Relaxed point defects in K2SrTh2Mo6O24 (P-1)

Each is one defect in a periodic cell, named by the atoms that it adds and removes. Nearby atoms may have rearranged, and its site needn't be the most stable one. Unless it was free, the lattice is the bulk crystal's, which may come from another functional.

Si in place of one O atom (K8Mo24O95SiSr4Th8, charge -2), loosely relaxed in r2SCAN:
140
Lattice="-6.9739 -8.2988 0.0009 -9.0168 8.1812 -0.0089 3.5847 3.6772 -15.159" pbc="T T T"
Mo -7.014 9.776 -15.087
Mo -5.954 1.497 -14.995
Mo -1.043 0.842 -14.852
Mo -9.002 0.725 -14.764
O -9.213 5.492 -14.305
O 1.879 3.062 -14.161
O -1.228 5.531 -14.222
O -8.335 8.43 -14.246
O -7.296 0.154 -14.125
O -6.126 2.968 -14.094
O -5.702 -2.139 -13.951
O -2.024 -0.437 -14.012
O -6.743 6.142 -14.005
O -5.798 8.906 -13.966
O -2.913 -2.915 -13.894
O -4.735 0.646 -13.906
O -9.267 2.177 -13.859
O -1.316 2.248 -13.885
O -3.985 5.321 -13.869
O -3.063 7.788 -13.943
Th -3.998 -1.162 -12.696
K -11.834 2.941 -12.699
Sr -7.844 4.121 -12.743
Sr 0.158 4.085 -12.72
Th -5.077 7.136 -12.726
K -3.853 3.015 -12.598
O -4.926 -2.957 -11.304
O -11.064 0.677 -11.324
O -3.095 0.671 -11.29
O -5.962 5.33 -11.326
O -3.257 6.26 -11.262
O -2.24 -2.053 -11.169
O -6.247 2.245 -11.17
O 1.648 2.297 -11.19
O -9.398 2.856 -11.183
O -7.557 -2.528 -11.093
O -5.661 -0.482 -11.088
O -8.331 0.197 -11.089
O -1.437 2.851 -11.122
O -6.719 7.786 -11.092
O -0.384 0.201 -11.001
O -8.575 5.729 -11.027
Mo -9.688 1.331 -10.419
Mo -1.762 1.339 -10.331
Mo -8.935 -1.882 -10.103
Mo -6.553 0.899 -10.148
Mo -7.617 9.144 -10.137
Mo -9.976 6.366 -10.007
Mo -5.805 -2.263 -9.849
Mo -6.831 5.974 -9.845
O -7.165 -1.106 -9.123
O -9.766 -0.473 -9.082
O -7.992 1.646 -9.087
O -8.15 7.144 -9.083
O -6.257 -3.762 -9.01
O -1.812 -0.452 -8.973
O -0.027 1.692 -9.047
O -7.223 4.452 -9.023
O -2.191 5.088 -8.957
O -4.445 -1.682 -8.876
O -10.569 2.008 -8.885
O -10.113 5.024 -8.861
O -5.458 6.571 -8.872
O -6.364 9.312 -8.884
O -5.363 1.031 -8.815
O -2.641 2.028 -8.832
K -3.59 -4.458 -8.681
K -4.655 3.766 -8.394
Th -11.425 0.092 -7.629
Th -8.789 3.291 -7.594
Th -0.941 3.409 -7.627
Th -3.639 0.098 -7.402
K -8.838 8.007 -6.729
K -7.705 -0.283 -6.622
O -6.041 -5.611 -6.528
O -9.803 1.373 -6.37
O -7.087 2.469 -6.395
O -7.927 5.347 -6.404
O -4.135 -3.434 -6.32
O -7.026 -2.988 -6.314
O -10.317 -1.595 -6.322
O -1.804 1.542 -6.307
O -12.444 1.799 -6.306
O -2.2 -1.478 -6.176
O -5.126 -0.938 -6.088
O -4.416 1.895 -6.143
O -10.524 3.912 -6.117
O -2.62 4.015 -6.144
O -5.276 4.62 -5.99
O -6.218 7.64 -5.946
Mo -4.821 -5.033 -5.29
Mo -5.669 -2.586 -5.258
Mo -2.429 -2.822 -5.051
Mo -3.551 5.412 -5.11
Mo -6.739 5.737 -5.143
Si -13.047 0.745 -5.049
Mo -5.809 2.681 -5.049
Mo -10.594 2.366 -4.868
Mo -2.69 2.246 -4.787
O -11.558 0.676 -4.26
O -12.141 3.34 -4.269
O -4.031 3.404 -4.122
O -6.828 4.105 -4.075
O -4.867 6.112 -4.072
O -5.921 -4.244 -3.974
O -9.21 -2.676 -3.954
O -3.828 -2.309 -4.049
O -3.012 0.706 -4.035
O -6.083 1.452 -3.881
O -10.114 5.552 -3.908
O -6.511 -1.671 -3.771
O -1.374 2.899 -3.813
O -9.38 2.699 -3.68
O -7.442 6.663 -3.683
K -8.403 0.479 -2.607
Sr -4.628 -0.501 -2.5
K -0.57 0.617 -2.535
Th -7.428 -3.452 -2.449
Th -8.369 4.749 -2.383
Sr -12.478 -0.648 -2.219
O -11.068 1.347 -1.295
O -6.642 -5.274 -1.164
O -5.682 -2.548 -1.151
O -8.466 -1.717 -1.195
O -3.113 1.392 -1.246
O -7.623 2.919 -1.164
O -9.459 6.517 -1.248
O -9.358 -4.223 -1.059
O -14.296 0.579 -1.069
O -10.374 4.036 -1.134
O -6.674 5.65 -1.082
O -4.072 -4.826 -0.949
O -3.193 -1.888 -0.9
O -6.284 0.566 -0.947
O -5.096 3.404 -0.857
O -11.152 -2.055 -0.826
Mo -11.378 2.75 -0.329
Mo -3.378 2.784 -0.26
Mo -5.429 -6.15 -0.115
Mo -6.441 2.039 -0.048

Si in place of one O atom (K8Mo24O95SiSr4Th8), loosely relaxed in r2SCAN:
140
Lattice="-6.9739 -8.2988 0.0009 -9.0168 8.1812 -0.0089 3.5847 3.6772 -15.159" pbc="T T T"
Mo -6.02 1.523 -15.091
Mo -6.913 9.723 -15.09
Mo -9.092 0.782 -14.953
Mo -0.926 0.824 -14.934
O -9.227 5.686 -14.454
O -2.072 -0.421 -14.277
O -7.354 0.198 -14.28
O -1.251 5.582 -14.282
O -6.165 2.993 -14.185
O 1.862 3.023 -14.216
O -8.38 8.372 -14.216
O -1.339 2.265 -14.104
O -3.098 7.834 -14.055
O -5.724 -2.06 -13.984
O -9.353 2.23 -14.031
O -6.661 6.066 -14.021
O -2.952 -2.898 -13.939
O -4.811 0.672 -13.943
O -3.971 5.372 -13.885
O -5.817 8.856 -13.915
Sr -7.868 4.067 -12.752
Sr 0.169 4.186 -12.766
Th -4.041 -1.052 -12.716
K -3.873 3.03 -12.681
K -11.88 2.972 -12.631
Th -4.964 7.111 -12.647
O -4.91 -2.854 -11.352
O -11.057 0.646 -11.295
O -3.043 0.731 -11.312
O -5.982 5.311 -11.337
O -2.218 -1.968 -11.241
O -6.322 2.296 -11.181
O 1.694 2.326 -11.241
O -9.424 2.842 -11.219
O -1.397 2.907 -11.226
O -3.227 6.198 -11.157
O -7.51 -2.464 -11.056
O -5.654 -0.383 -11.079
O -8.578 5.736 -11.068
O -6.709 7.798 -11.128
O -8.324 0.22 -11.044
O -0.34 0.263 -11.035
Mo -9.69 1.342 -10.4
Mo -1.699 1.43 -10.37
Mo -7.58 9.168 -10.201
Mo -6.559 0.963 -10.123
Mo -8.889 -1.862 -10.012
Mo -9.971 6.385 -10.05
Mo -5.772 -2.221 -9.86
Mo -6.848 5.962 -9.846
O -7.097 -1.048 -9.084
O -8.018 1.706 -9.064
O 0.026 1.749 -9.071
O -8.16 7.146 -9.108
O -6.162 -3.742 -9.045
O -9.748 -0.454 -9.031
O -1.776 -0.409 -9.017
O -7.254 4.483 -8.967
O -4.403 -1.627 -8.895
O -10.603 2.04 -8.89
O -2.549 2.094 -8.855
O -10.151 5.033 -8.915
O -5.447 6.594 -8.947
O -6.352 9.337 -8.915
O -5.343 1.153 -8.834
O -2.02 5.127 -8.847
K -4.529 3.863 -8.562
K -3.642 -4.439 -8.371
Th -11.497 0.135 -7.627
Th -3.522 0.201 -7.541
Th -8.948 3.292 -7.546
Th -0.637 3.407 -7.478
K -8.813 7.983 -6.688
K -7.719 -0.374 -6.548
O -10.31 -1.573 -6.367
O -9.817 1.476 -6.358
O -7.037 2.4 -6.379
O -5.932 -5.763 -6.276
O -6.523 -3.17 -6.299
O -2.312 -1.435 -6.265
O -1.782 1.544 -6.313
O -12.412 1.778 -6.282
O -8.03 5.138 -6.296
O -6.218 7.265 -6.279
O -4.36 1.933 -6.15
O -10.899 3.957 -6.18
O -2.56 4.057 -6.169
O -5.015 -0.882 -6.103
O -5.28 4.606 -6.148
Mo -6.634 5.791 -5.391
Mo -5.308 -2.414 -5.171
Mo -3.514 5.401 -5.212
Mo -2.572 -2.799 -5.142
Mo -5.835 2.641 -5.085
Mo -13.625 2.431 -4.907
Mo -10.936 2.113 -4.837
Mo -2.693 2.245 -4.824
O -4.048 3.398 -4.175
O -6.74 3.972 -4.154
O -4.913 6.044 -4.204
O -9.237 -2.589 -4.01
O -11.052 0.592 -4.044
O -3.003 0.74 -4.02
O -6.045 1.314 -4.008
O -9.471 2.894 -3.96
O -14.08 1.102 -3.927
O -1.325 2.942 -3.921
O -7.506 6.453 -3.941
O -6.446 -1.771 -3.757
O -12.192 3.391 -3.761
O -10.307 5.648 -3.828
O -5.572 -4.338 -3.657
O -3.87 -2.462 -3.58
Si -4.304 -3.833 -2.656
K -8.539 0.562 -2.666
Th -8.58 4.611 -2.672
Th -7.573 -3.47 -2.561
K -0.571 0.5 -2.642
Sr -12.626 -0.646 -2.463
Sr -4.631 -0.346 -2.433
O -5.348 -2.857 -1.573
O -6.713 -5.325 -1.261
O -11.007 1.27 -1.287
O -13.009 3.375 -1.32
O -6.72 5.624 -1.267
O -8.41 -1.744 -1.242
O -3.113 1.409 -1.246
O -7.698 2.917 -1.248
O -9.374 6.453 -1.225
O -9.405 -4.199 -1.15
O -10.401 4.008 -1.113
O -11.18 -1.961 -0.959
O -3.118 -2.015 -0.969
O -14.318 0.563 -1.035
O -6.348 0.597 -0.98
O -5.138 3.399 -0.963
Mo -11.27 2.642 -0.292
Mo -3.423 2.816 -0.287
Mo -5.539 -6.136 -0.173
Mo -6.497 2.104 -0.127

Si in place of one O atom (K8Mo24O95SiSr4Th8, charge +2), loosely relaxed in r2SCAN:
140
Lattice="-6.9739 -8.2988 0.0009 -9.0168 8.1812 -0.0089 3.5847 3.6772 -15.159" pbc="T T T"
Mo -6.016 1.514 -15.062
Mo -6.901 9.719 -15.144
Mo -0.921 0.827 -14.979
Mo -9.075 0.755 -14.91
O -9.237 5.723 -14.494
O -2.09 -0.401 -14.348
O 1.869 3.017 -14.274
O -7.35 0.179 -14.243
O 0.631 0.2 -14.248
O -6.158 2.992 -14.176
O -1.244 5.546 -14.244
O -1.318 2.27 -14.148
O -6.67 6.075 -14.053
O -2.951 -2.885 -13.974
O -9.349 2.21 -14.009
O -3.091 7.809 -14.027
O -5.812 8.854 -13.963
O -5.728 -2.079 -13.944
O -4.814 0.662 -13.915
O -3.982 5.352 -13.857
Sr -7.869 4.068 -12.759
Th -4.039 -1.069 -12.709
K -11.869 2.965 -12.671
K -3.867 3.018 -12.674
Sr 0.202 4.152 -12.747
Th -4.978 7.121 -12.659
O -4.898 -2.859 -11.3
O -11.068 0.652 -11.294
O -3.054 0.723 -11.307
O -5.985 5.322 -11.344
O -2.218 -1.974 -11.228
O -6.334 2.287 -11.198
O 1.694 2.325 -11.242
O -9.419 2.836 -11.206
O -1.396 2.893 -11.238
O -3.227 6.209 -11.157
O -5.653 -0.392 -11.071
O -0.342 0.261 -11.053
O -8.585 5.728 -11.068
O -6.713 7.8 -11.131
O -7.501 -2.479 -11.031
O -8.327 0.213 -11.037
Mo -9.698 1.333 -10.4
Mo -1.692 1.412 -10.398
Mo -7.574 9.168 -10.202
Mo -6.558 0.957 -10.14
Mo -8.894 -1.864 -10.011
Mo -9.963 6.374 -10.046
Mo -6.842 5.973 -9.855
Mo -5.779 -2.22 -9.826
O -7.103 -1.042 -9.074
O -8.007 1.7 -9.056
O 0.025 1.741 -9.078
O -8.164 7.154 -9.121
O -6.168 -3.728 -8.976
O -9.758 -0.454 -9.016
O -1.778 -0.405 -9.013
O -7.246 4.486 -8.98
O -10.592 2.039 -8.876
O -2.545 2.102 -8.863
O -10.143 5.036 -8.894
O -5.453 6.607 -8.945
O -6.352 9.342 -8.91
O -4.424 -1.604 -8.841
O -5.339 1.165 -8.845
O -2.032 5.122 -8.846
K -4.533 3.883 -8.581
K -3.625 -4.442 -8.437
Th -11.511 0.144 -7.625
Th -3.503 0.266 -7.602
Th -8.887 3.294 -7.6
Th -0.704 3.368 -7.53
K -8.773 8.011 -6.709
K -7.801 -0.293 -6.625
O -7.031 2.39 -6.383
O -5.941 -5.695 -6.257
O -10.306 -1.556 -6.345
O -9.847 1.53 -6.334
O -1.78 1.535 -6.331
O -12.415 1.835 -6.253
O -8.021 5.126 -6.298
O -6.212 7.264 -6.258
O -6.715 -3.087 -6.225
O -2.31 -1.365 -6.175
O -4.359 1.903 -6.159
O -2.572 4.041 -6.176
O -10.884 4.047 -6.135
O -5.272 4.595 -6.139
O -5.016 -0.888 -6.009
Mo -6.626 5.778 -5.385
Mo -5.522 -2.338 -5.173
Mo -3.509 5.398 -5.214
Mo -2.471 -2.757 -5.131
Mo -5.828 2.614 -5.087
Mo -13.672 2.396 -4.872
Mo -10.938 2.096 -4.806
Mo -2.685 2.237 -4.822
O -4.046 3.36 -4.171
O -4.906 6.025 -4.196
O -6.725 3.939 -4.147
O -9.231 -2.633 -4.001
O -11.049 0.589 -4.009
O -2.98 0.731 -4.018
O -6.044 1.28 -4.019
O -14.094 1.043 -3.94
O -9.496 2.9 -3.932
O -1.311 2.929 -3.926
O -12.217 3.482 -3.861
O -10.285 5.613 -3.855
O -7.498 6.409 -3.922
O -5.556 -4.235 -3.788
O -6.529 -1.736 -3.759
O -3.877 -2.357 -3.661
Si -4.299 -3.741 -2.713
K -8.535 0.532 -2.627
K -0.574 0.511 -2.611
Th -8.457 4.548 -2.587
Th -7.623 -3.529 -2.49
Sr -12.614 -0.692 -2.431
Sr -4.594 -0.301 -2.389
O -5.361 -2.82 -1.642
O -3.978 -4.764 -1.396
O -6.688 -5.353 -1.339
O -11.013 1.277 -1.308
O -9.355 6.437 -1.28
O -8.407 -1.77 -1.22
O -3.09 1.395 -1.21
O -7.673 2.871 -1.221
O -6.701 5.584 -1.243
O -9.397 -4.221 -1.111
O -10.373 4.01 -1.147
O -3.104 -2.032 -1.04
O -14.303 0.551 -1.037
O -11.174 -1.991 -0.93
O -6.348 0.552 -0.93
O -5.127 3.362 -0.926
Mo -11.266 2.659 -0.329
Mo -5.528 -6.137 -0.199
Mo -3.423 2.793 -0.249
Mo -6.479 2.055 -0.073

Si in place of one O atom (K8Mo24O95SiSr4Th8, charge +4), loosely relaxed in r2SCAN:
140
Lattice="-6.9739 -8.2988 0.0009 -9.0168 8.1812 -0.0089 3.5847 3.6772 -15.159" pbc="T T T"
Mo -6.925 9.746 -15.141
Mo -0.922 0.817 -15.012
Mo -5.968 1.53 -15.05
Mo -9.008 0.776 -14.83
O -9.208 5.716 -14.531
O -2.075 -0.424 -14.387
O 0.634 0.203 -14.274
O 1.843 3.028 -14.254
O -7.311 0.203 -14.191
O -1.343 2.251 -14.183
O -6.107 3.011 -14.175
O -1.224 5.562 -14.222
O -2.929 -2.898 -13.983
O -5.71 -2.103 -13.959
O -6.655 6.096 -14.042
O -3.071 7.848 -13.992
O -5.817 8.881 -13.972
O -4.783 0.663 -13.907
O -9.284 2.227 -13.931
O -3.966 5.376 -13.84
Th -4.043 -1.097 -12.732
K -11.849 2.963 -12.7
K -3.85 3.028 -12.673
Sr -7.848 4.074 -12.749
Sr 0.193 4.144 -12.74
Th -4.988 7.166 -12.679
O -4.92 -2.867 -11.296
O -11.095 0.697 -11.259
O -3.067 0.707 -11.338
O -5.984 5.37 -11.346
O -2.218 -1.982 -11.236
O -6.344 2.29 -11.194
O 1.688 2.349 -11.17
O -1.41 2.885 -11.233
O -3.249 6.272 -11.19
O -7.541 -2.472 -11.051
O -5.679 -0.402 -11.084
O -9.428 2.873 -11.126
O -8.573 5.769 -11.079
O -6.707 7.85 -11.088
O -8.362 0.224 -11.03
O -0.343 0.266 -11.045
Mo -9.717 1.35 -10.363
Mo -1.72 1.391 -10.423
Mo -6.566 0.947 -10.156
Mo -9.966 6.4 -10.065
Mo -7.591 9.188 -10.145
Mo -8.92 -1.834 -10.049
Mo -6.847 6.016 -9.875
Mo -5.808 -2.22 -9.833
O -7.138 -1.044 -9.089
O -0.025 1.753 -9.055
O -8.168 7.177 -9.114
O -6.226 -3.728 -8.991
O -9.79 -0.445 -9.003
O -1.806 -0.399 -9.023
O -8.006 1.697 -9.043
O -7.244 4.509 -9.014
O -5.357 1.142 -8.85
O -2.61 2.105 -8.899
O -10.126 5.062 -8.902
O -2.116 5.127 -8.895
O -5.454 6.63 -8.937
O -4.45 -1.617 -8.849
O -10.589 2.029 -8.794
O -6.393 9.375 -8.814
K -3.58 -4.39 -8.664
K -4.615 3.861 -8.586
Th -8.833 3.365 -7.689
Th -0.914 3.412 -7.677
Th -11.55 0.098 -7.64
Th -3.544 0.249 -7.601
K -8.884 7.928 -6.714
K -7.774 -0.291 -6.637
O -1.837 1.549 -6.382
O -7.085 2.433 -6.361
O -10.319 -1.524 -6.334
O -8.032 5.165 -6.294
O -6.104 -5.847 -6.212
O -6.704 -3.23 -6.241
O -2.338 -1.456 -6.166
O -9.817 1.503 -6.248
O -4.417 1.897 -6.163
O -2.625 4.054 -6.213
O -6.24 7.306 -6.242
O -5.033 -0.97 -6.05
O -10.747 3.963 -6.12
O -5.301 4.633 -6.132
O -12.422 1.869 -6.039
Mo -6.643 5.808 -5.371
Mo -5.525 -2.427 -5.219
Mo -3.529 5.42 -5.205
Mo -2.426 -2.851 -5.123
Mo -5.858 2.631 -5.073
Mo -4.842 -5.794 -5.012
Mo -10.666 2.145 -4.771
Mo -2.711 2.241 -4.849
O -4.066 3.37 -4.187
O -4.907 6.056 -4.185
O -3.001 0.731 -4.054
O -6.741 3.971 -4.127
O -9.233 -2.651 -4.014
O -11.034 0.676 -3.973
O -14.109 1.08 -3.958
O -6.086 1.292 -4.017
O -1.325 2.923 -3.964
O -12.18 3.377 -3.995
O -10.247 5.538 -3.865
O -7.485 6.449 -3.892
O -5.529 -4.329 -3.816
O -6.516 -1.823 -3.798
O -9.38 2.845 -3.826
O -3.856 -2.458 -3.707
Si -4.27 -3.826 -2.748
K -0.6 0.536 -2.599
Th -7.626 -3.564 -2.483
K -8.483 0.512 -2.516
Sr -12.553 -0.652 -2.396
Sr -4.601 -0.341 -2.427
Th -8.313 4.672 -2.43
O -5.331 -2.89 -1.694
O -12.931 3.355 -1.474
O -6.662 -5.379 -1.364
O -10.924 1.274 -1.297
O -9.358 6.487 -1.263
O -8.352 -1.789 -1.213
O -3.114 1.389 -1.233
O -7.635 2.898 -1.188
O -10.331 4.021 -1.155
O -6.649 5.655 -1.185
O -9.383 -4.222 -1.1
O -3.103 -2.01 -1.055
O -14.293 0.521 -1.041
O -11.133 -1.987 -0.897
O -6.307 0.566 -0.911
O -5.106 3.394 -0.889
Mo -11.222 2.663 -0.341
Mo -3.41 2.782 -0.259
Mo -5.506 -6.163 -0.21
Mo -6.446 2.059 -0.041

Si in place of one O atom (K8Mo24O95SiSr4Th8, charge -1, atomic moments summing to 2.8 μB), loosely relaxed in r2SCAN:
140
Lattice="-6.9739 -8.2988 0.0009 -9.0168 8.1812 -0.0089 3.5847 3.6772 -15.159" pbc="T T T"
Mo -7.012 9.774 -15.091
Mo -5.952 1.495 -14.997
Mo -8.996 0.714 -14.755
Mo -1.036 0.837 -14.843
O -9.21 5.488 -14.306
O 1.883 3.06 -14.169
O -1.226 5.523 -14.212
O -8.328 8.428 -14.245
O -7.294 0.148 -14.12
O -6.125 2.965 -14.097
O -5.7 -2.141 -13.953
O -2.02 -0.441 -14.008
O -6.742 6.137 -14.006
O -5.791 8.903 -13.977
O -2.912 -2.918 -13.895
O -4.733 0.643 -13.908
O -9.262 2.169 -13.858
O -1.307 2.243 -13.878
O -3.984 5.316 -13.853
O -3.064 7.783 -13.939
Th -3.995 -1.16 -12.712
K -11.832 2.938 -12.711
Sr -7.841 4.12 -12.745
Sr 0.162 4.081 -12.718
Th -5.085 7.137 -12.729
K -3.85 3.005 -12.605
O -4.935 -2.94 -11.309
O -11.072 0.682 -11.322
O -3.104 0.668 -11.287
O -5.964 5.338 -11.317
O -3.261 6.268 -11.259
O -2.24 -2.05 -11.174
O -6.248 2.256 -11.157
O 1.645 2.303 -11.19
O -9.404 2.865 -11.186
O -7.559 -2.515 -11.097
O -5.68 -0.457 -11.092
O -8.331 0.214 -11.095
O -1.445 2.852 -11.117
O -6.727 7.793 -11.092
O -0.39 0.2 -11.002
O -8.573 5.732 -11.025
Mo -9.689 1.336 -10.433
Mo -1.77 1.337 -10.333
Mo -8.939 -1.877 -10.105
Mo -6.544 0.903 -10.143
Mo -7.621 9.151 -10.138
Mo -9.977 6.371 -10.017
Mo -5.816 -2.263 -9.853
Mo -6.833 5.987 -9.842
O -7.167 -1.099 -9.123
O -9.764 -0.464 -9.085
O -7.998 1.656 -9.092
O -0.033 1.693 -9.053
O -8.153 7.149 -9.08
O -6.258 -3.763 -9.021
O -1.815 -0.455 -8.973
O -7.225 4.465 -9.011
O -2.193 5.093 -8.96
O -4.448 -1.674 -8.898
O -10.57 2.019 -8.887
O -10.118 5.026 -8.866
O -5.461 6.586 -8.869
O -6.367 9.319 -8.884
O -5.373 1.043 -8.81
O -2.644 2.018 -8.824
K -3.597 -4.451 -8.688
K -4.648 3.774 -8.432
Th -11.422 0.107 -7.653
Th -8.82 3.313 -7.643
Th -0.947 3.406 -7.642
Th -3.63 0.067 -7.406
K -8.838 8.025 -6.734
O -6.086 -5.645 -6.551
K -7.697 -0.29 -6.611
O -9.789 1.4 -6.378
O -7.071 2.497 -6.385
O -7.937 5.364 -6.377
O -4.096 -3.48 -6.283
O -7.018 -2.995 -6.327
O -10.304 -1.571 -6.311
O -1.829 1.544 -6.29
O -12.441 1.784 -6.288
O -2.197 -1.48 -6.193
O -5.111 -0.971 -6.117
O -4.439 1.894 -6.129
O -10.464 3.924 -6.088
O -2.642 4.018 -6.138
O -5.285 4.648 -6.023
O -6.194 7.623 -5.936
Mo -4.85 -5.065 -5.31
Mo -5.659 -2.62 -5.264
Mo -6.713 5.753 -5.162
Mo -5.815 2.688 -5.069
Mo -3.527 5.423 -5.118
Mo -2.407 -2.794 -5.012
Si -13.029 0.733 -5.028
Mo -10.593 2.35 -4.87
Mo -2.702 2.248 -4.779
O -12.085 3.464 -4.299
O -11.543 0.67 -4.241
O -3.808 -2.257 -4.051
O -4.08 3.397 -4.126
O -6.86 4.094 -4.112
O -4.864 6.093 -4.077
O -5.943 -4.276 -3.985
O -9.203 -2.665 -3.956
O -3.04 0.72 -4.024
O -6.113 1.45 -3.918
O -10.087 5.538 -3.898
O -6.491 -1.693 -3.776
O -1.402 2.906 -3.802
O -9.378 2.678 -3.681
O -7.439 6.626 -3.703
K -8.418 0.474 -2.576
Sr -4.636 -0.506 -2.471
K -0.593 0.632 -2.495
Th -7.41 -3.452 -2.435
Th -8.359 4.712 -2.328
Sr -12.475 -0.66 -2.205
O -11.069 1.341 -1.295
O -9.456 6.507 -1.259
O -6.639 -5.277 -1.161
O -8.463 -1.722 -1.195
O -3.117 1.389 -1.244
O -7.624 2.901 -1.151
O -9.357 -4.228 -1.063
O -5.676 -2.549 -1.144
O -14.294 0.575 -1.07
O -10.371 4.029 -1.136
O -6.669 5.64 -1.082
O -4.069 -4.83 -0.948
O -3.19 -1.894 -0.9
O -6.288 0.556 -0.931
O -11.149 -2.065 -0.825
O -5.098 3.394 -0.849
Mo -11.38 2.742 -0.329
Mo -3.375 2.784 -0.262
Mo -5.425 -6.154 -0.114
Mo -6.433 2.024 -0.024

Si in place of one O atom (K8Mo24O95SiSr4Th8, charge +1, atomic moments summing to 0.9 μB), loosely relaxed in r2SCAN:
140
Lattice="-6.9739 -8.2988 0.0009 -9.0168 8.1812 -0.0089 3.5847 3.6772 -15.159" pbc="T T T"
Mo -6.016 1.517 -15.078
Mo -6.909 9.724 -15.113
Mo -0.924 0.827 -14.953
Mo -9.082 0.768 -14.934
O -9.231 5.701 -14.472
O -2.082 -0.408 -14.31
O -7.349 0.188 -14.263
O -1.246 5.569 -14.268
O 0.63 0.198 -14.222
O -6.161 2.991 -14.182
O 1.868 3.023 -14.24
O -1.334 2.27 -14.126
O -2.948 -2.892 -13.957
O -5.724 -2.068 -13.97
O -9.347 2.221 -14.023
O -6.663 6.07 -14.037
O -3.093 7.823 -14.042
O -4.811 0.667 -13.932
O -3.974 5.364 -13.874
O -5.817 8.854 -13.937
Sr -7.868 4.067 -12.755
Sr 0.181 4.172 -12.76
Th -4.039 -1.06 -12.711
K -3.87 3.026 -12.678
Th -4.97 7.116 -12.652
K -11.877 2.971 -12.646
O -4.907 -2.856 -11.333
O -11.062 0.648 -11.295
O -3.048 0.728 -11.309
O -5.984 5.317 -11.343
O -2.218 -1.97 -11.237
O -6.327 2.293 -11.189
O 1.694 2.327 -11.242
O -9.422 2.838 -11.215
O -1.397 2.901 -11.232
O -3.229 6.201 -11.156
O -5.655 -0.386 -11.077
O -8.581 5.734 -11.07
O -6.71 7.802 -11.13
O -7.508 -2.47 -11.046
O -8.326 0.217 -11.041
O -0.34 0.265 -11.043
Mo -9.693 1.338 -10.4
Mo -1.697 1.424 -10.381
Mo -7.578 9.169 -10.204
Mo -6.558 0.961 -10.132
Mo -8.893 -1.864 -10.011
Mo -9.968 6.381 -10.05
Mo -6.847 5.966 -9.852
Mo -5.777 -2.221 -9.846
O -7.101 -1.046 -9.081
O -8.014 1.704 -9.061
O 0.025 1.748 -9.072
O -8.161 7.149 -9.115
O -6.166 -3.738 -9.016
O -9.754 -0.454 -9.024
O -1.777 -0.407 -9.017
O -7.251 4.485 -8.974
O -4.414 -1.617 -8.873
O -10.599 2.04 -8.884
O -2.546 2.101 -8.858
O -10.147 5.035 -8.907
O -5.451 6.601 -8.948
O -6.355 9.341 -8.911
O -5.344 1.16 -8.839
O -2.024 5.125 -8.845
K -4.53 3.873 -8.572
K -3.633 -4.438 -8.399
Th -11.51 0.14 -7.631
Th -3.513 0.234 -7.572
Th -8.918 3.293 -7.577
Th -0.669 3.384 -7.505
K -8.797 7.991 -6.7
K -7.758 -0.338 -6.587
O -10.313 -1.565 -6.358
O -7.037 2.395 -6.379
O -6.58 -3.133 -6.273
O -9.839 1.503 -6.345
O -1.781 1.543 -6.318
O -12.424 1.803 -6.259
O -8.028 5.132 -6.297
O -6.216 7.264 -6.268
O -5.946 -5.743 -6.242
O -2.306 -1.395 -6.231
O -4.356 1.929 -6.154
O -10.898 3.998 -6.159
O -2.558 4.054 -6.17
O -5.025 -0.854 -6.073
O -5.277 4.602 -6.144
Mo -6.631 5.783 -5.389
Mo -5.393 -2.362 -5.183
Mo -3.51 5.402 -5.211
Mo -2.514 -2.774 -5.142
Mo -5.831 2.631 -5.087
Mo -13.661 2.381 -4.868
Mo -10.942 2.097 -4.819
Mo -2.69 2.244 -4.82
O -4.046 3.387 -4.172
O -4.909 6.036 -4.199
O -6.735 3.957 -4.15
O -9.23 -2.603 -4.008
O -11.047 0.586 -4.021
O -2.997 0.738 -4.018
O -6.041 1.302 -4.012
O -14.082 1.026 -3.932
O -9.488 2.896 -3.948
O -1.321 2.937 -3.917
O -7.502 6.427 -3.93
O -6.47 -1.757 -3.762
O -12.213 3.415 -3.803
O -10.298 5.646 -3.836
O -5.562 -4.309 -3.721
O -3.871 -2.424 -3.617
Si -4.303 -3.799 -2.686
K -8.533 0.549 -2.645
K -0.583 0.502 -2.621
Th -8.524 4.584 -2.631
Th -7.593 -3.494 -2.527
Sr -12.618 -0.679 -2.44
Sr -4.614 -0.33 -2.41
O -5.353 -2.844 -1.607
O -6.702 -5.337 -1.297
O -3.987 -4.791 -1.348
O -11.007 1.274 -1.296
O -6.712 5.604 -1.255
O -8.407 -1.755 -1.232
O -3.105 1.404 -1.233
O -7.688 2.899 -1.236
O -9.362 6.447 -1.247
O -9.399 -4.208 -1.135
O -10.392 4.012 -1.128
O -3.111 -2.014 -0.996
O -14.311 0.558 -1.039
O -6.347 0.581 -0.961
O -11.175 -1.978 -0.946
O -5.133 3.386 -0.947
Mo -11.268 2.649 -0.308
Mo -3.422 2.807 -0.272
Mo -5.532 -6.136 -0.187
Mo -6.488 2.085 -0.105
